Relaxed structures from a DFT study of gaseous ZrCl2(OEt); name: dichloro(ethoxo)zirconium

They can include metastable forms and fragments. An ion may have rearranged or come apart. Learned potentials proposed many of the starting structures.

The neutral form of ZrCl2(OEt) (2 C, 2 Cl, 5 H, 1 O and 1 Zr atoms, doublet), relaxed in ωB97X-D3(BJ):
11
pbc="F F F"
Zr -1.358 1.958 -0.257
Cl -3.559 1.107 -0.234
Cl -0.841 4.258 -0.344
C 0.437 -1.612 0.302
C 1.054 -0.281 -0.086
O 0.065 0.724 -0.178
H -0.3 -1.924 -0.442
H 1.211 -2.381 0.369
H -0.06 -1.535 1.272
H 1.556 -0.351 -1.056
H 1.795 0.038 0.655

The cation of ZrCl2(OEt) (2 C, 2 Cl, 5 H, 1 O and 1 Zr atoms, charge +1, singlet), relaxed in ωB97X-D3(BJ):
11
pbc="F F F"
Zr 0.019 2.286 -0.841
Cl 0.069 1.704 -3.043
Cl -2.062 2.934 -0.176
C -0.234 -1.415 0.231
C 0.731 -0.415 0.825
O 0.564 0.873 0.169
H -0.048 -1.553 -0.836
H -0.095 -2.377 0.728
H -1.268 -1.1 0.385
H 1.773 -0.698 0.671
H 0.552 -0.24 1.886

The anion of ZrCl2(OEt) (2 C, 2 Cl, 5 H, 1 O and 1 Zr atoms, charge -1, singlet), relaxed in ωB97X-D3(BJ):
11
pbc="F F F"
Zr -1.783 1.584 -0.287
Cl -3.693 0.113 -0.408
Cl -1.834 3.999 -0.257
C 0.78 -1.444 0.338
C 1.1 -0.019 -0.093
O -0.053 0.745 -0.211
H 0.121 -1.918 -0.395
H 1.696 -2.039 0.428
H 0.264 -1.436 1.302
H 1.629 -0.032 -1.057
H 1.774 0.447 0.641
